Relaxed structures from a DFT study of Rh(C2H4) adsorbed on Rh(211)

They can include metastable forms and reference structures, such as a clean host or a free molecule. Learned potentials proposed many of the starting structures, and made any amorphous part.

A slab (C2H4Rh73), relaxed in rev-vdW-DF2 with the first 36 atoms held:
79
Lattice="10.4379 0 0 -2.0876 10.227 0 0 0 25" pbc="T T F"
Rh 9.394 0.852 6
Rh 7.307 2.557 6
Rh 5.219 4.261 6
Rh 3.131 5.966 6
Rh 1.044 7.67 6
Rh -1.044 9.375 6
Rh 3.479 0 6.778
Rh 1.392 1.704 6.778
Rh -0.696 3.409 6.778
Rh 7.654 5.114 6.778
Rh 5.567 6.818 6.778
Rh 3.479 8.523 6.778
Rh 5.915 0.852 7.556
Rh 3.827 2.557 7.556
Rh 1.74 4.261 7.556
Rh -0.348 5.966 7.556
Rh 8.002 7.67 7.556
Rh 5.915 9.375 7.556
Rh 0 0 8.334
Rh 8.35 1.704 8.334
Rh 6.263 3.409 8.334
Rh 4.175 5.114 8.334
Rh 2.088 6.818 8.334
Rh 0 8.523 8.334
Rh 2.436 0.852 9.112
Rh 0.348 2.557 9.112
Rh 8.698 4.261 9.112
Rh 6.611 5.966 9.112
Rh 4.523 7.67 9.112
Rh 2.436 9.375 9.112
Rh 6.959 0 9.89
Rh 4.871 1.704 9.89
Rh 2.783 3.409 9.89
Rh 0.696 5.114 9.89
Rh -1.392 6.818 9.89
Rh 6.959 8.523 9.89
Rh 9.387 0.844 10.653
Rh 7.299 2.541 10.657
Rh 5.208 4.245 10.653
Rh 3.119 5.951 10.651
Rh 1.03 7.656 10.652
Rh -1.057 9.364 10.657
Rh 1.373 1.683 11.399
Rh 9.725 3.387 11.399
Rh 7.635 5.088 11.403
Rh 5.546 6.796 11.402
Rh 3.462 8.498 11.402
Rh 1.371 10.202 11.403
Rh 5.915 0.848 12.178
Rh 3.821 2.553 12.18
Rh 1.737 4.258 12.173
Rh -0.35 5.959 12.18
Rh 7.998 7.67 12.178
Rh 5.914 9.373 12.175
Rh 0.001 0.003 13.045
Rh 8.353 1.706 13.045
Rh 6.255 3.402 13.031
Rh 4.204 5.106 13.026
Rh 2.075 6.845 13.027
Rh -0.005 8.513 13.031
Rh 2.427 0.845 13.698
Rh 0.342 2.55 13.7
Rh 8.693 4.251 13.698
Rh 6.618 5.956 13.708
Rh 4.519 7.666 13.746
Rh 2.424 9.379 13.708
Rh 4.837 1.662 14.418
Rh 2.772 3.367 14.44
Rh 0.657 5.093 14.44
Rh 9.012 6.776 14.418
Rh 6.928 8.478 14.414
Rh 4.833 10.187 14.413
Rh 3.057 5.87 15.167
C 2.652 5.333 17.229
C 3.55 6.414 17.16
H 4.625 6.256 17.29
H 3.205 7.44 17.317
H 3.013 4.322 17.429
H 1.595 5.503 17.45

A slab (C2H4Rh73), relaxed in rev-vdW-DF2 with the first 36 atoms held:
79
Lattice="10.4379 0 0 -2.0876 10.227 0 0 0 25" pbc="T T F"
Rh 9.394 0.852 6
Rh 7.307 2.557 6
Rh 5.219 4.261 6
Rh 3.131 5.966 6
Rh 1.044 7.67 6
Rh -1.044 9.375 6
Rh 3.479 0 6.778
Rh 1.392 1.704 6.778
Rh -0.696 3.409 6.778
Rh 7.654 5.114 6.778
Rh 5.567 6.818 6.778
Rh 3.479 8.523 6.778
Rh 5.915 0.852 7.556
Rh 3.827 2.557 7.556
Rh 1.74 4.261 7.556
Rh -0.348 5.966 7.556
Rh 8.002 7.67 7.556
Rh 5.915 9.375 7.556
Rh 0 0 8.334
Rh 8.35 1.704 8.334
Rh 6.263 3.409 8.334
Rh 4.175 5.114 8.334
Rh 2.088 6.818 8.334
Rh 0 8.523 8.334
Rh 2.436 0.852 9.112
Rh 0.348 2.557 9.112
Rh 8.698 4.261 9.112
Rh 6.611 5.966 9.112
Rh 4.523 7.67 9.112
Rh 2.436 9.375 9.112
Rh 6.959 0 9.89
Rh 4.871 1.704 9.89
Rh 2.783 3.409 9.89
Rh 0.696 5.114 9.89
Rh -1.392 6.818 9.89
Rh 6.959 8.523 9.89
Rh 1.029 7.657 10.649
Rh 9.387 0.844 10.653
Rh 7.299 2.542 10.657
Rh 5.207 4.245 10.656
Rh 3.119 5.951 10.651
Rh -1.057 9.364 10.657
Rh 1.373 1.683 11.399
Rh 9.725 3.387 11.4
Rh 7.635 5.088 11.403
Rh 5.547 6.796 11.402
Rh 3.461 8.497 11.402
Rh 1.371 10.202 11.403
Rh 5.916 0.847 12.178
Rh 3.821 2.552 12.18
Rh 1.738 4.258 12.173
Rh -0.349 5.959 12.18
Rh 7.999 7.67 12.178
Rh 5.914 9.373 12.175
Rh 0.002 0.002 13.045
Rh 8.353 1.705 13.045
Rh 6.257 3.401 13.032
Rh 4.205 5.106 13.026
Rh 2.076 6.843 13.027
Rh -0.004 8.512 13.03
Rh 2.427 0.845 13.698
Rh 0.343 2.549 13.7
Rh 8.694 4.251 13.699
Rh 6.619 5.956 13.707
Rh 4.52 7.665 13.746
Rh 2.424 9.378 13.708
Rh 4.838 1.661 14.418
Rh 2.771 3.366 14.44
Rh 0.659 5.093 14.44
Rh 9.013 6.776 14.418
Rh 6.928 8.478 14.414
Rh 4.833 10.187 14.413
Rh 3.062 5.866 15.168
C 2.773 5.233 17.222
H 4.71 6.233 17.235
C 3.625 6.351 17.157
H 3.182 4.231 17.371
H 3.247 7.355 17.368
H 1.721 5.351 17.492

A slab (C2H4Rh73), relaxed in rev-vdW-DF2 with the first 36 atoms held:
79
Lattice="10.4379 0 0 -2.0876 10.227 0 0 0 25" pbc="T T F"
Rh 9.394 0.852 6
Rh 7.307 2.557 6
Rh 5.219 4.261 6
Rh 3.131 5.966 6
Rh 1.044 7.67 6
Rh -1.044 9.375 6
Rh 3.479 0 6.778
Rh 1.392 1.704 6.778
Rh -0.696 3.409 6.778
Rh 7.654 5.114 6.778
Rh 5.567 6.818 6.778
Rh 3.479 8.523 6.778
Rh 5.915 0.852 7.556
Rh 3.827 2.557 7.556
Rh 1.74 4.261 7.556
Rh -0.348 5.966 7.556
Rh 8.002 7.67 7.556
Rh 5.915 9.375 7.556
Rh 0 0 8.334
Rh 8.35 1.704 8.334
Rh 6.263 3.409 8.334
Rh 4.175 5.114 8.334
Rh 2.088 6.818 8.334
Rh 0 8.523 8.334
Rh 2.436 0.852 9.112
Rh 0.348 2.557 9.112
Rh 8.698 4.261 9.112
Rh 6.611 5.966 9.112
Rh 4.523 7.67 9.112
Rh 2.436 9.375 9.112
Rh 6.959 0 9.89
Rh 4.871 1.704 9.89
Rh 2.783 3.409 9.89
Rh 0.696 5.114 9.89
Rh -1.392 6.818 9.89
Rh 6.959 8.523 9.89
Rh 5.21 4.25 10.65
Rh 9.386 0.838 10.653
Rh 7.289 2.548 10.665
Rh 3.127 5.947 10.665
Rh 1.031 7.659 10.653
Rh -1.052 9.365 10.655
Rh 1.374 1.68 11.398
Rh 9.722 3.387 11.399
Rh 7.626 5.098 11.42
Rh 5.557 6.787 11.42
Rh 3.462 8.498 11.399
Rh 1.371 10.204 11.398
Rh 5.912 0.846 12.173
Rh 3.822 2.55 12.174
Rh 1.734 4.257 12.173
Rh -0.355 5.969 12.174
Rh 7.99 7.655 12.185
Rh 5.92 9.369 12.173
Rh 10.437 0 13.042
Rh 8.35 1.697 13.025
Rh 6.301 3.393 13.022
Rh 4.152 5.148 13.022
Rh 2.08 6.816 13.025
Rh 0 8.521 13.042
Rh 2.424 0.838 13.698
Rh 0.345 2.541 13.695
Rh 8.723 4.245 13.699
Rh 4.502 7.691 13.698
Rh 2.421 9.368 13.696
Rh 6.606 5.959 13.934
Rh 4.846 1.656 14.443
Rh 2.741 3.375 14.443
Rh 0.682 5.063 14.415
Rh -1.372 6.776 14.415
Rh 6.914 8.533 14.415
Rh 4.825 10.203 14.415
Rh 5.114 4.129 15.145
C 6.82 6.216 16.066
H 7.898 6.094 16.305
H 6.48 7.245 16.31
C 5.973 5.173 16.669
H 6.511 4.371 17.203
H 5.084 5.535 17.212

A slab (C2H4Rh73), relaxed in rev-vdW-DF2 with the first 36 atoms held:
79
Lattice="10.4379 0 0 -2.0876 10.227 0 0 0 25" pbc="T T F"
Rh 9.394 0.852 6
Rh 7.307 2.557 6
Rh 5.219 4.261 6
Rh 3.131 5.966 6
Rh 1.044 7.67 6
Rh -1.044 9.375 6
Rh 3.479 0 6.778
Rh 1.392 1.704 6.778
Rh -0.696 3.409 6.778
Rh 7.654 5.114 6.778
Rh 5.567 6.818 6.778
Rh 3.479 8.523 6.778
Rh 5.915 0.852 7.556
Rh 3.827 2.557 7.556
Rh 1.74 4.261 7.556
Rh -0.348 5.966 7.556
Rh 8.002 7.67 7.556
Rh 5.915 9.375 7.556
Rh 0 0 8.334
Rh 8.35 1.704 8.334
Rh 6.263 3.409 8.334
Rh 4.175 5.114 8.334
Rh 2.088 6.818 8.334
Rh 0 8.523 8.334
Rh 2.436 0.852 9.112
Rh 0.348 2.557 9.112
Rh 8.698 4.261 9.112
Rh 6.611 5.966 9.112
Rh 4.523 7.67 9.112
Rh 2.436 9.375 9.112
Rh 6.959 0 9.89
Rh 4.871 1.704 9.89
Rh 2.783 3.409 9.89
Rh 0.696 5.114 9.89
Rh -1.392 6.818 9.89
Rh 6.959 8.523 9.89
Rh 3.114 5.954 10.649
Rh 1.029 7.657 10.647
Rh 9.387 0.844 10.654
Rh 7.298 2.54 10.654
Rh 5.207 4.248 10.659
Rh -1.057 9.364 10.655
Rh 1.375 1.683 11.401
Rh 9.731 3.386 11.403
Rh 7.641 5.092 11.406
Rh 5.548 6.798 11.402
Rh 3.46 8.502 11.403
Rh 1.37 10.205 11.408
Rh 5.901 0.858 12.197
Rh 3.826 2.553 12.186
Rh 1.75 4.236 12.197
Rh -0.342 5.959 12.178
Rh 7.999 7.675 12.178
Rh 5.908 9.373 12.18
Rh 0.001 -0.001 13.046
Rh 8.351 1.709 13.044
Rh 6.266 3.413 13.017
Rh 4.201 5.104 13.001
Rh 2.078 6.842 13.027
Rh -0.002 8.512 13.027
Rh 2.419 0.839 13.695
Rh 0.333 2.546 13.703
Rh 8.702 4.255 13.702
Rh 6.623 5.958 13.711
Rh 2.421 9.369 13.711
Rh 4.513 7.659 13.752
Rh 4.882 1.664 14.449
Rh 0.67 5.107 14.429
Rh 9.016 6.779 14.416
Rh 6.922 8.476 14.416
Rh 4.834 10.184 14.412
Rh 2.759 3.37 14.52
Rh 3.094 5.912 15.152
H 4.914 2.585 16.325
C 3.796 2.689 16.3
C 3.285 4.029 16.52
H 4.067 4.823 16.67
H 3.268 1.869 16.794
H 2.425 4.123 17.189

A slab (C2H4Rh73), relaxed in rev-vdW-DF2 with the first 36 atoms held:
79
Lattice="10.4379 0 0 -2.0876 10.227 0 0 0 25" pbc="T T F"
Rh 9.394 0.852 6
Rh 7.307 2.557 6
Rh 5.219 4.261 6
Rh 3.131 5.966 6
Rh 1.044 7.67 6
Rh -1.044 9.375 6
Rh 3.479 0 6.778
Rh 1.392 1.704 6.778
Rh -0.696 3.409 6.778
Rh 7.654 5.114 6.778
Rh 5.567 6.818 6.778
Rh 3.479 8.523 6.778
Rh 5.915 0.852 7.556
Rh 3.827 2.557 7.556
Rh 1.74 4.261 7.556
Rh -0.348 5.966 7.556
Rh 8.002 7.67 7.556
Rh 5.915 9.375 7.556
Rh 0 0 8.334
Rh 8.35 1.704 8.334
Rh 6.263 3.409 8.334
Rh 4.175 5.114 8.334
Rh 2.088 6.818 8.334
Rh 0 8.523 8.334
Rh 2.436 0.852 9.112
Rh 0.348 2.557 9.112
Rh 8.698 4.261 9.112
Rh 6.611 5.966 9.112
Rh 4.523 7.67 9.112
Rh 2.436 9.375 9.112
Rh 6.959 0 9.89
Rh 4.871 1.704 9.89
Rh 2.783 3.409 9.89
Rh 0.696 5.114 9.89
Rh -1.392 6.818 9.89
Rh 6.959 8.523 9.89
Rh 3.12 5.953 10.646
Rh 1.024 7.663 10.631
Rh 9.385 0.841 10.656
Rh 7.299 2.54 10.655
Rh 5.208 4.246 10.662
Rh -1.061 9.364 10.657
Rh 1.375 1.683 11.399
Rh 9.73 3.384 11.405
Rh 7.647 5.089 11.408
Rh 5.55 6.794 11.406
Rh 3.461 8.5 11.403
Rh 1.373 10.203 11.404
Rh 5.904 0.859 12.207
Rh 3.82 2.552 12.186
Rh 1.742 4.261 12.17
Rh -0.332 5.958 12.187
Rh 8.003 7.667 12.182
Rh 5.906 9.366 12.186
Rh 10.437 -0.001 13.044
Rh 8.355 1.709 13.046
Rh 6.272 3.413 13.018
Rh 4.19 5.108 13.017
Rh 2.067 6.852 12.987
Rh -0.002 8.509 13.026
Rh 2.418 0.819 13.691
Rh 0.355 2.55 13.701
Rh 8.723 4.258 13.708
Rh 6.634 5.952 13.711
Rh 2.427 9.365 13.708
Rh 4.506 7.647 13.753
Rh 4.866 1.675 14.441
Rh 0.738 5.106 14.443
Rh 9.028 6.774 14.422
Rh 6.932 8.475 14.418
Rh 4.84 10.172 14.419
Rh 2.772 3.32 14.484
Rh 3.172 5.8 15.213
H 4.777 2.545 16.271
C 3.773 3.077 16.311
C 3.89 4.498 16.671
H 4.917 4.9 16.716
H 3.065 2.478 16.899
H 3.27 4.803 17.532
